Relaxed point defects in MnTiO3 (R-3)

Each is one defect in a periodic cell, named by the atoms that it adds and removes. Nearby atoms may have rearranged, and its site needn't be the most stable one. Unless it was free, the lattice is the bulk crystal's, which may come from another functional.

One O vacancy (Mn16O47Ti16), relaxed in r2SCANh:
79
Lattice="5.1152 8.8598 0 5.1152 -8.8598 0 0 23.6261 -9.4852" pbc="T T T"
Ti 5.117 17.725 -9.206
Ti 2.562 22.157 -9.215
Ti 7.671 22.151 -9.206
Ti 5.119 26.58 -9.214
O 6.12 16.374 -8.388
O 3.45 17.523 -8.387
O 5.774 19.265 -8.383
O 3.567 20.818 -8.368
O 8.675 20.803 -8.389
O 0.892 21.957 -8.394
O 6 21.969 -8.371
O 3.239 23.685 -8.376
O 8.344 23.69 -8.384
O 6.118 25.229 -8.39
O 3.449 26.392 -8.393
O 5.788 28.12 -8.392
Mn 5.122 14.765 -7.481
Mn 2.568 19.192 -7.487
Mn 7.661 19.202 -7.479
Mn 5.117 23.63 -7.457
Mn 5.127 11.801 -6.76
Mn 2.555 16.23 -6.76
Mn 7.678 16.239 -6.757
Mn 5.061 20.766 -6.708
O 4.461 7.311 -5.886
O 6.79 9.045 -5.857
O 1.87 11.743 -5.862
O 7.051 11.748 -5.885
O 1.53 14.604 -5.86
O 6.672 14.638 -5.865
O 4.136 19.082 -5.854
O 4.114 10.205 -5.848
O 4.227 13.472 -5.848
O 4.442 16.179 -5.842
O 6.79 17.904 -5.849
Ti 5.125 8.836 -5.033
Ti 2.563 13.259 -5.034
Ti 7.611 13.293 -4.992
Ti 5.119 17.734 -5.028
Ti 5.139 5.89 -4.471
Ti 2.568 10.319 -4.476
Ti 7.672 10.338 -4.476
Ti 5.094 14.788 -4.465
O 6.112 4.531 -3.658
O 3.457 5.691 -3.686
O 5.779 7.486 -3.653
O 8.675 8.991 -3.651
O 6.005 10.171 -3.661
O 3.227 11.873 -3.657
O 3.556 8.977 -3.649
O 0.895 10.137 -3.65
O 8.335 11.871 -3.649
O 6.111 13.45 -3.615
O 3.435 14.579 -3.649
O 5.784 16.309 -3.641
Mn 5.107 2.941 -2.746
Mn 2.567 7.363 -2.744
Mn 7.667 7.394 -2.738
Mn 5.113 11.818 -2.732
Mn 5.119 -0.005 -2.013
Mn 2.565 4.436 -2.013
Mn 7.67 4.429 -2.017
Mn 5.117 8.865 -2.02
O 4.442 -4.49 -1.1
O 6.783 -2.76 -1.095
O 4.114 -1.607 -1.101
O 1.893 -0.058 -1.101
O 7.009 -0.066 -1.104
O 4.228 1.668 -1.108
O 9.343 1.671 -1.11
O 1.56 2.831 -1.106
O 6.675 2.823 -1.109
O 4.452 4.368 -1.111
O 6.785 6.1 -1.112
O 4.114 7.253 -1.112
Ti 5.115 -2.955 -0.268
Ti 2.56 1.487 -0.281
Ti 7.675 1.475 -0.286
Ti 5.117 5.909 -0.285
